Relaxed surfaces of CaNbO3 (Pnma)

Miller indices refer to the conventional cell with roughly a = 5.7 Å, b = 8.0 Å, c = 5.6 Å. A slab's termination, or an adsorbate's site, needn't be the most stable one. Unless it was free, the lattice is the bulk crystal's, which may come from another functional.

A (102) slab (20 Ca, 20 Nb and 60 O atoms), relaxed in r2SCAN with the first 37 atoms held:
100
Lattice="7.874 0 0 0 12.5645 0 0 0 27.1057" pbc="T T F"
Ca 5.905 11.376 11.621
Nb 0 4.81 11.701
Nb 3.937 4.81 11.701
Ca 1.968 10.809 11.782
O 5.905 4.885 12.181
O 4.287 0.751 12.453
O 7.524 0.751 12.453
O 5.905 8.221 12.582
O 0.35 6.569 12.678
O 3.587 6.569 12.678
Ca 5.905 2.508 12.764
Nb 0 8.552 12.937
Nb 3.937 8.552 12.937
Ca 1.968 2.032 13.111
O 4.287 10.535 13.196
O 7.524 10.535 13.196
O 1.968 8.884 13.292
O 0.35 3.79 13.421
O 3.587 3.79 13.421
O 1.968 12.22 13.693
Ca 5.905 6.296 14.092
Nb 0 12.295 14.173
Nb 3.937 12.295 14.173
Ca 1.968 5.729 14.253
O 5.905 12.37 14.653
O 4.287 8.235 14.925
O 7.524 8.235 14.925
O 0.35 1.49 15.15
O 3.587 1.49 15.15
O 5.905 3.141 15.054
Ca 5.905 9.993 15.235
Nb 0 3.473 15.409
Nb 3.937 3.473 15.409
Ca 1.968 9.517 15.582
O 4.287 5.456 15.667
O 7.524 5.456 15.667
O 1.968 3.804 15.764
O 4.047 11.075 7.656
O 7.764 11.075 7.656
O 0.145 4.273 7.922
O 3.792 4.273 7.922
O 5.905 5.957 7.941
Ca 1.968 12.151 8.111
Ca 5.905 12.217 8.054
Nb 3.943 6.113 8.189
Nb 7.868 6.113 8.189
O 1.968 6.41 8.319
O 4.246 8.14 8.376
O 7.565 8.14 8.376
O 0.409 1.304 8.583
O 3.528 1.304 8.583
Ca 1.968 3.237 8.917
Ca 5.905 3.686 8.918
O 1.968 9.841 8.955
Nb 0.026 9.884 9.102
Nb 3.911 9.884 9.102
O 5.905 10.113 9.604
O 5.905 0.769 10.094
O 4.204 5.988 10.094
O 7.607 5.988 10.094
Ca 5.905 7.703 10.231
O 0.308 11.637 10.315
O 3.629 11.637 10.315
Nb 0.028 1.078 10.412
Nb 3.909 1.078 10.412
Ca 1.968 7.182 10.581
O 4.324 3.06 10.733
O 7.487 3.06 10.733
O 1.968 1.413 10.878
O 0.288 8.893 10.97
O 3.649 8.893 10.97
O 1.968 4.722 11.219
O 0.31 11.203 15.846
O 3.627 11.203 15.846
O 1.968 7.114 16.127
Ca 1.968 0.72 16.72
Ca 5.905 0.907 16.655
Nb 0.001 7.213 16.664
Nb 3.936 7.213 16.664
O 5.905 7.275 17.123
O 0.307 9.018 17.472
O 3.63 9.018 17.472
O 5.905 10.846 17.487
O 4.04 3.868 17.569
O 7.771 3.868 17.569
Ca 1.968 4.831 17.92
Ca 5.905 5.035 17.896
Nb 0.049 11.039 17.868
Nb 3.888 11.039 17.868
O 4.072 0.369 18.217
O 7.739 0.369 18.217
O 1.968 11.112 18.2
O 0.442 6.527 18.411
O 3.495 6.527 18.411
O 1.968 2.332 18.518
Nb 3.964 2.289 18.606
Nb 7.847 2.289 18.606
O 5.905 2.403 18.773
Ca 5.905 8.865 18.763
Ca 1.968 8.261 18.948

A (031) slab (20 Ca, 20 Nb and 60 O atoms), relaxed in r2SCAN with the first 34 atoms held:
100
Lattice="5.6491 0 0 0 18.2745 0 0 0 26.2928" pbc="T T F"
Nb 0 1.696 11.063
Nb 2.825 10.834 11.063
O 1.67 0.553 11.221
O 1.155 9.69 11.221
O 4.494 0.058 11.458
O 2.967 5.444 11.455
O 3.979 9.195 11.458
O 5.507 14.581 11.455
Ca 5.359 4.978 11.677
Ca 3.115 14.115 11.677
Nb 0 8.353 12.247
Nb 2.825 17.491 12.247
Ca 2.534 2.591 12.817
Ca 0.29 11.728 12.817
O 0.143 2.126 13.039
O 1.67 7.511 13.037
O 2.682 11.263 13.039
O 1.155 16.648 13.037
O 4.494 7.016 13.273
O 3.979 16.154 13.273
Nb 2.825 5.873 13.431
Nb 0 15.01 13.431
O 1.155 4.73 13.59
O 1.67 13.867 13.59
O 2.967 0.483 13.823
O 3.979 4.235 13.826
O 5.507 9.62 13.823
O 4.494 13.372 13.826
Ca 5.359 0.018 14.046
Ca 3.115 9.155 14.046
Nb 0 3.393 14.616
Nb 2.825 12.53 14.616
Ca 0.29 6.768 15.185
Ca 2.534 15.905 15.185
Nb 0.264 0.081 8.055
Ca 0.311 3.669 8.106
Nb 2.56 9.218 8.055
Ca 2.514 12.806 8.106
O 0.831 8.441 8.196
O 1.993 17.579 8.196
O 2.406 2.928 8.408
O 3.834 7.884 8.442
O 0.419 12.065 8.408
O 4.64 17.022 8.442
O 5.191 1.672 8.794
Nb 5.467 6.769 8.752
O 3.282 10.81 8.794
Nb 3.007 15.906 8.752
O 1.518 5.565 9
O 1.306 14.702 9
O 4.397 5.113 9.077
O 4.076 14.25 9.077
Ca 3.07 1.049 9.442
Ca 5.404 10.186 9.442
Nb 2.744 4.247 9.777
Nb 0.08 13.384 9.777
Ca 2.515 7.499 10.574
Ca 0.31 16.636 10.574
O 1.107 3.359 10.723
O 0.139 7.064 10.699
O 1.718 12.496 10.723
O 2.686 16.201 10.699
O 3.927 2.881 10.902
O 4.547 12.018 10.902
O 1.657 2.524 15.418
O 2.669 6.265 15.419
O 1.168 11.661 15.418
O 0.155 15.402 15.419
O 4.469 2.084 15.673
O 4.005 11.221 15.673
Nb 2.821 0.909 15.842
O 1.653 8.819 15.819
Nb 0.003 10.046 15.842
O 1.172 17.956 15.819
O 5.48 4.735 16.136
O 4.474 8.414 16.102
O 2.994 13.872 16.136
O 3.999 17.551 16.102
Ca 3.092 4.107 16.604
Ca 5.382 13.244 16.604
Nb 2.764 7.549 17.066
Nb 0.061 16.687 17.066
O 2.564 1.133 17.694
Ca 0.327 1.865 17.697
O 1.071 6.82 17.7
O 0.261 10.27 17.694
Ca 2.497 11.002 17.697
O 1.754 15.957 17.7
O 4.016 6.352 17.917
O 4.457 15.489 17.917
Nb 0.025 4.974 18.062
Nb 2.799 14.111 18.062
O 1.538 3.969 18.216
O 1.287 13.107 18.216
O 4.529 3.594 18.417
O 3.024 8.907 18.382
O 3.945 12.731 18.417
O 5.45 18.045 18.382
Ca 5.242 8.355 18.558
Ca 3.232 17.492 18.558

A (112) slab (20 Ca, 20 Nb and 60 O atoms), relaxed in r2SCAN with the first 36 atoms held:
100
Lattice="9.6908 0 0 -3.1047 10.7 0 0 0 26.4398" pbc="T T F"
O 7.087 2.484 11.147
Ca 4.723 9.785 11.201
O 0.957 7.125 11.571
Nb 3.199 3.679 11.713
Nb 1.647 9.029 11.713
O 5.441 0.233 11.856
Ca -1.43 8.274 12.226
O -0.689 4.874 12.28
O 1.163 0.165 12.535
Ca -0.216 2.519 12.468
O 3.588 5.506 12.541
O 3.329 8.383 12.642
O 4.715 2.834 12.761
Nb 6.398 1.71 12.892
Nb 4.845 7.06 12.892
O 8.08 0.587 13.024
O 6.362 5.738 13.143
O 1.941 3.255 13.25
O 6.103 8.615 13.244
Ca 3.321 0.901 13.317
O 0.689 9.246 13.505
Ca 1.43 5.847 13.559
O 7.355 3.187 13.929
Nb 8.044 5.091 14.072
Nb 6.492 10.441 14.072
O -0.957 6.995 14.214
O 5.708 0.936 14.638
Ca 4.967 4.336 14.584
Ca 3.077 9.281 14.827
O 0.295 1.568 14.899
O 4.456 6.927 14.893
O 0.036 4.445 15
O -1.683 9.596 15.119
Nb 1.552 3.122 15.251
Nb 0 8.472 15.251
O 1.683 7.349 15.382
O 1.729 10.036 7.655
O -0.559 2.108 7.769
Ca -1.352 5.673 7.751
O 3.471 3.021 7.91
O -1.886 7.901 7.891
Ca 6.47 10.576 8.013
O 3.548 5.888 8.051
O 5.108 8.582 8.066
Nb 4.62 4.454 8.336
Nb 3.376 9.424 8.298
O 6.197 2.907 8.519
O 2.022 0.376 8.635
O 6.269 5.7 8.552
Ca 0.016 8.793 8.612
Ca 1.35 2.907 8.844
O 0.495 6.496 8.848
O 7.343 0.345 9.043
Ca 4.394 1.275 8.975
Nb 7.878 2.293 9.236
Nb 6.461 7.615 9.258
O -1.005 4.185 9.506
O 2.736 8.789 10.013
O 4.428 4.362 10.232
Ca 3.003 6.464 10.163
O 6.885 9.428 10.155
O -0.035 1.542 10.315
Nb 1.548 0.314 10.548
Nb -0.007 5.66 10.515
O -1.755 6.755 10.475
O 1.644 4.523 10.656
O 2.798 1.898 10.827
O 5.2 7.278 10.823
O -0.018 9.676 10.787
Ca 6.639 4.806 10.946
O 3.1 1.815 15.431
O 5.27 10.023 15.646
O 2.825 4.67 15.664
Ca 6.533 7.747 15.682
Ca 7.717 1.857 15.821
O 7.059 5.317 15.854
O 0.877 9.921 16.358
Nb 3.275 6.534 16.545
Nb 4.744 1.138 16.581
O 5.445 3.04 16.64
Ca 1.774 0.445 16.823
O -0.749 7.638 16.973
Ca -0.126 5.249 17.199
O 6.382 0.403 17.288
O 1.049 2.832 17.318
O 3.662 8.366 17.255
Nb 6.485 4.568 17.54
O 4.761 5.593 17.459
Nb 4.973 10.079 17.666
O 8.034 3.322 17.768
Ca 3.208 3.705 17.846
O 1.891 6.121 17.874
O 6.515 8.731 17.936
O 3.601 1.461 18.034
Ca 1.459 8.462 18.175
Nb -0.419 1.969 18.467
O 7.617 5.861 18.657
Nb -1.707 7.736 18.663
O 8.491 0.424 19.258
O -0.339 8.494 19.582
